Relaxed surfaces of BaCuP (P63/mmc)

Miller indices refer to the conventional cell with roughly a = 4.2 Å, c = 9.0 Å. A slab's termination, or an adsorbate's site, needn't be the most stable one. Unless it was free, the lattice is the bulk crystal's, which may come from another functional.

A (10-12) slab (10 Ba, 10 Cu and 10 P atoms), relaxed in r2SCAN:
30
Lattice="4.1894 0 0 0 11.7253 0 0 0 28.1496" pbc="T T F"
P 0 6.97 8.124
Ba 2.095 9.294 8.05
Cu 2.095 0.753 8.273
Ba 0 3.792 8.394
P 0 0.345 8.824
Cu 2.095 6.188 8.873
P 2.095 4.556 10.717
Cu 0 10.502 10.671
Ba 0 7.231 11.229
Ba 2.095 1.358 11.321
P 2.095 9.801 11.617
Cu 0 3.866 11.691
Cu 2.095 8.307 13.54
P 0 2.43 13.638
Ba 2.095 4.99 14.075
Ba 0 10.852 14.075
P 0 7.549 14.511
Cu 2.095 1.672 14.61
P 2.095 0.178 16.533
Cu 0 6.113 16.459
Ba 2.095 8.621 16.829
Ba 0 2.748 16.92
P 2.095 5.423 17.432
Cu 0 11.202 17.479
Cu 2.095 3.791 19.277
P 0 9.634 19.326
Ba 0 6.187 19.756
Cu 2.095 9.226 19.877
P 0 3.009 20.026
Ba 2.095 0.685 20.099

A (10-11) slab (20 Ba, 20 Cu and 20 P atoms), relaxed in r2SCAN:
60
Lattice="8.3788 0 0 2.0947 9.8991 0 0 0 32.6782" pbc="T T F"
Ba 8.385 4.441 8.105
Cu 2.097 1.51 8.627
Cu 6.246 1.549 8.605
P 4.174 1.112 9.255
P 8.364 1.407 9.28
Ba 4.207 8.361 9.356
Ba 8.402 8.522 9.544
P 2.053 6.025 9.954
P 6.343 6.034 9.956
Cu 4.195 5.572 10.95
Cu 8.383 5.554 11.104
Ba 2.173 3.061 11.304
Ba 6.206 3.056 11.308
Cu 4.171 0.315 11.503
Cu 8.395 0.392 11.499
P 4.183 9.813 12.582
P 8.382 9.828 12.605
Ba 2.115 7.259 12.964
Ba 6.268 7.252 12.968
P 8.38 4.633 13.29
P 4.191 4.665 13.289
Cu 2.099 4.203 14.404
Cu 6.282 4.2 14.406
Ba 4.185 1.602 14.635
Ba 8.383 1.619 14.62
Cu 4.183 8.947 14.914
Cu 8.384 8.951 14.907
P 2.092 8.519 16.043
P 6.286 8.525 16.041
Ba 4.189 5.907 16.346
Ba 8.379 5.913 16.332
P 2.098 3.301 16.635
P 6.282 3.295 16.637
Cu 4.185 2.869 17.772
Cu 8.385 2.872 17.764
Ba 6.289 0.319 18.044
Ba 2.091 0.302 18.058
Cu 2.091 7.617 18.275
Cu 6.286 7.62 18.272
P 4.188 7.187 19.388
P 8.377 7.155 19.389
Ba 2.075 4.561 19.714
Ba 6.3 4.568 19.71
P 4.186 1.992 20.073
P 8.385 2.007 20.097
Cu 2.078 1.529 21.179
Cu 6.302 1.606 21.175
Ba 2.016 8.759 21.374
Ba 6.362 8.764 21.37
Cu 4.185 6.266 21.575
Cu 8.373 6.247 21.729
P 2.137 5.795 22.725
P 6.225 5.786 22.722
Ba 4.166 3.297 23.135
Ba 8.362 3.459 23.322
P 2.109 0.514 23.398
P 6.3 0.809 23.423
Cu 4.227 0.371 24.073
Cu 8.376 0.411 24.051
Ba 4.183 7.379 24.573

A (11-24) slab (14 Ba, 14 Cu and 14 P atoms), relaxed in r2SCAN:
42
Lattice="7.2562 0 0 0 12.4512 0 0 0 25.0968" pbc="T T F"
Ba 7.193 0.038 7.826
Ba 0.064 6.263 7.826
P 1.153 3.267 8.104
P 6.103 9.493 8.104
Cu 6.262 2.843 8.394
Cu 0.995 9.069 8.394
Ba 3.657 4.78 9.335
Ba 3.599 11.006 9.335
Cu 2.342 1.693 9.407
Cu 4.914 7.919 9.407
P 4.714 1.643 9.459
P 2.542 7.869 9.459
P 1.171 0.202 10.88
Cu 5.997 0.26 10.914
P 6.086 6.428 10.88
Cu 1.259 6.486 10.914
Ba 0.056 3.425 11.184
Ba 7.2 9.65 11.184
Ba 3.628 1.997 12.548
P 2.503 5.11 12.548
Cu 4.861 5.11 12.548
Ba 3.628 8.223 12.548
Cu 2.395 11.335 12.548
P 4.754 11.335 12.548
Ba 7.2 0.569 13.913
Ba 0.056 6.795 13.913
Cu 1.259 3.733 14.183
P 6.086 3.792 14.216
P 1.171 10.017 14.216
Cu 5.997 9.959 14.183
P 2.542 2.351 15.638
P 4.714 8.576 15.638
Cu 4.914 2.301 15.69
Cu 2.342 8.526 15.69
Ba 3.657 5.439 15.762
Ba 3.599 11.665 15.762
Cu 0.995 1.15 16.702
Cu 6.262 7.376 16.702
P 6.103 0.727 16.993
P 1.153 6.952 16.993
Ba 0.064 3.956 17.27
Ba 7.193 10.182 17.27

A (20-23) slab (14 Ba, 14 Cu and 14 P atoms), relaxed in r2SCAN with the first 15 atoms held:
42
Lattice="4.1894 0 0 2.0947 21.396 0 0 0 26.9928" pbc="T T F"
P 4.189 15.107 11.804
Ba 2.095 17.705 11.935
P 4.189 20.302 12.065
Cu 2.095 9.297 12.585
Ba 4.189 11.894 12.716
Cu 2.095 14.492 12.846
P 4.189 3.486 13.366
Ba 2.095 6.084 13.496
P 4.189 8.681 13.627
Cu 4.189 19.072 14.147
Ba 4.189 0.273 14.277
Cu 2.095 2.871 14.407
P 2.095 13.261 14.928
Ba 4.189 15.859 15.058
P 2.095 18.457 15.188
Ba 4.189 3.957 8.155
Cu 2.095 1.172 8.326
Ba 4.189 19.375 8.524
P 2.095 17.098 8.869
P 4.189 0.803 8.95
Ba 2.095 14.011 9.601
Cu 4.189 16.416 9.72
Cu 4.189 10.931 9.752
P 2.095 5.218 10.172
Ba 4.189 7.884 10.378
P 2.095 10.546 10.373
Cu 2.095 20.856 11.01
Ba 2.095 2.086 11.305
Cu 4.189 4.649 11.287
Cu 4.189 7.348 15.662
Ba 2.095 9.888 16.041
Cu 4.189 12.72 16.006
P 2.095 1.626 16.51
P 2.095 6.665 16.491
Ba 4.189 4.473 16.988
Cu 4.189 1.319 17.139
Cu 2.095 17.229 17.266
Ba 4.189 19.637 17.396
P 4.189 11.653 18.059
P 4.189 16.607 18.118
Ba 2.095 14.292 18.542
Cu 2.095 11.265 18.729

A (10-12) slab with C added as an adsorbate (12 Ba, 1 C, 12 Cu and 12 P atoms, net moment 0.5 μB), relaxed in RPBE with the first 20 atoms held:
37
Lattice="8.5306 0 0 0 11.8804 0 0 0 22.5499" pbc="T T F"
Ba 2.133 9.371 6.77
Ba 6.398 9.371 6.77
Cu 2.133 0.741 6.908
Cu 6.398 0.741 6.908
P 0 7.038 6.854
P 4.265 7.038 6.854
Ba 0 3.869 7.283
Ba 4.265 3.869 7.283
P 0 0.34 7.507
P 4.265 0.34 7.507
Cu 2.133 6.279 7.635
Cu 6.398 6.279 7.635
Cu 0 10.657 9.415
Cu 4.265 10.657 9.415
P 2.133 4.598 9.631
P 6.398 4.598 9.631
Ba 2.133 1.346 10.025
Ba 6.398 1.346 10.025
Ba 0 7.286 10.025
Ba 4.265 7.286 10.025
P 2.175 9.986 10.387
P 6.403 9.975 10.426
Cu 0.01 3.929 10.64
Cu 4.227 3.923 10.624
Cu 2.269 8.463 12.267
Cu 6.171 8.518 12.318
P 4.245 2.421 12.564
P 8.507 2.439 12.576
Ba 0.011 10.775 12.833
Ba 4.232 10.865 12.899
C 0.662 7.809 12.959
Cu 6.382 1.87 13.132
Cu 2.108 1.977 13.121
Ba 6.259 5.027 13.06
Ba 2.082 5.283 13.243
P 4.242 7.575 13.198
P 7.763 7.767 13.849

A (10-12) slab with C added as an adsorbate (12 Ba, 1 C, 12 Cu and 12 P atoms, net moment 1 μB), relaxed in RPBE with the first 20 atoms held:
37
Lattice="8.5306 0 0 0 11.8804 0 0 0 22.5499" pbc="T T F"
Ba 2.133 9.371 6.77
Ba 6.398 9.371 6.77
Cu 2.133 0.741 6.908
Cu 6.398 0.741 6.908
P 0 7.038 6.854
P 4.265 7.038 6.854
Ba 0 3.869 7.283
Ba 4.265 3.869 7.283
P 0 0.34 7.507
P 4.265 0.34 7.507
Cu 2.133 6.279 7.635
Cu 6.398 6.279 7.635
Cu 0 10.657 9.415
Cu 4.265 10.657 9.415
P 2.133 4.598 9.631
P 6.398 4.598 9.631
Ba 2.133 1.346 10.025
Ba 6.398 1.346 10.025
Ba 0 7.286 10.025
Ba 4.265 7.286 10.025
P 2.141 9.961 10.377
P 6.397 9.954 10.404
Cu 4.276 3.961 10.592
Cu 8.521 3.987 10.577
P 8.347 2.538 12.421
Cu 6.395 8.26 12.416
P 4.379 2.411 12.451
Cu 2.155 8.2 12.488
Ba 0.022 10.625 12.732
Ba 4.246 10.717 12.824
Cu 6.407 1.861 13.131
Ba 2.157 5.044 13.227
P 0.02 7.482 13.207
P 4.273 7.462 13.203
C 3.25 1.509 13.373
Ba 6.437 5.245 13.412
Cu 1.472 1.77 13.552

A (10-12) slab with C added as an adsorbate (12 Ba, 1 C, 12 Cu and 12 P atoms), relaxed in RPBE with the first 20 atoms held:
37
Lattice="8.5306 0 0 0 11.8804 0 0 0 22.5499" pbc="T T F"
Ba 2.133 9.371 6.77
Ba 6.398 9.371 6.77
Cu 2.133 0.741 6.908
Cu 6.398 0.741 6.908
P 0 7.038 6.854
P 4.265 7.038 6.854
Ba 0 3.869 7.283
Ba 4.265 3.869 7.283
P 0 0.34 7.507
P 4.265 0.34 7.507
Cu 2.133 6.279 7.635
Cu 6.398 6.279 7.635
Cu 0 10.657 9.415
Cu 4.265 10.657 9.415
P 2.133 4.598 9.631
P 6.398 4.598 9.631
Ba 2.133 1.346 10.025
Ba 6.398 1.346 10.025
Ba 0 7.286 10.025
Ba 4.265 7.286 10.025
P 2.121 9.965 10.414
P 6.409 9.965 10.413
Cu 0.002 3.919 10.628
Cu 4.263 3.912 10.623
Cu 2.25 8.498 12.333
Cu 6.282 8.496 12.332
P 0 2.361 12.48
P 4.266 2.354 12.539
Ba 8.529 10.923 12.782
Ba 4.266 10.888 12.875
Cu 2.123 1.909 13.103
Cu 6.408 1.906 13.105
Ba 6.289 5.148 13.255
Ba 2.246 5.151 13.265
P 4.266 7.641 13.254
P 0.004 7.795 13.328
C 0.001 6.322 14.098

A (10-12) slab with C added as an adsorbate (12 Ba, 1 C, 12 Cu and 12 P atoms), relaxed in RPBE with the first 20 atoms held:
37
Lattice="8.5306 0 0 0 11.8804 0 0 0 22.5499" pbc="T T F"
Ba 2.133 9.371 6.77
Ba 6.398 9.371 6.77
Cu 2.133 0.741 6.908
Cu 6.398 0.741 6.908
P 0 7.038 6.854
P 4.265 7.038 6.854
Ba 0 3.869 7.283
Ba 4.265 3.869 7.283
P 0 0.34 7.507
P 4.265 0.34 7.507
Cu 2.133 6.279 7.635
Cu 6.398 6.279 7.635
Cu 0 10.657 9.415
Cu 4.265 10.657 9.415
P 2.133 4.598 9.631
P 6.398 4.598 9.631
Ba 2.133 1.346 10.025
Ba 6.398 1.346 10.025
Ba 0 7.286 10.025
Ba 4.265 7.286 10.025
P 2.124 9.931 10.361
P 6.392 9.934 10.358
Cu 0.016 4.108 10.466
Cu 4.275 3.897 10.699
Cu 2.111 8.213 12.422
Cu 6.367 8.207 12.429
P 8.353 3.11 12.535
P 4.246 2.349 12.594
Ba 8.509 10.524 12.83
Ba 4.255 10.742 12.779
C 8.526 1.45 13.046
Cu 1.995 1.576 13.115
Cu 6.488 1.63 13.134
P 8.5 7.359 13.171
P 4.227 7.56 13.235
Ba 2.185 5.161 13.356
Ba 6.253 5.221 13.509

A (10-12) slab (12 Ba, 12 Cu and 12 P atoms), relaxed in RPBE with the first 20 atoms held:
36
Lattice="8.5306 0 0 0 11.8804 0 0 0 22.5499" pbc="T T F"
Ba 2.133 9.371 6.77
Ba 6.398 9.371 6.77
Cu 2.133 0.741 6.908
Cu 6.398 0.741 6.908
P 0 7.038 6.854
P 4.265 7.038 6.854
Ba 0 3.869 7.283
Ba 4.265 3.869 7.283
P 0 0.34 7.507
P 4.265 0.34 7.507
Cu 2.133 6.279 7.635
Cu 6.398 6.279 7.635
Cu 0 10.657 9.415
Cu 4.265 10.657 9.415
P 2.133 4.598 9.631
P 6.398 4.598 9.631
Ba 2.133 1.346 10.025
Ba 6.398 1.346 10.025
Ba 0 7.286 10.025
Ba 4.265 7.286 10.025
P 2.136 9.971 10.413
P 6.4 9.971 10.412
Cu 0.001 3.91 10.632
Cu 4.268 3.911 10.632
Cu 2.136 8.276 12.429
Cu 6.401 8.281 12.429
P 4.264 2.339 12.53
P 8.529 2.346 12.532
Ba 0.003 10.686 12.753
Ba 4.268 10.686 12.755
Cu 2.131 1.944 13.139
Cu 6.397 1.947 13.136
P 0.003 7.516 13.202
P 4.271 7.514 13.199
Ba 2.137 5.192 13.279
Ba 6.404 5.199 13.287
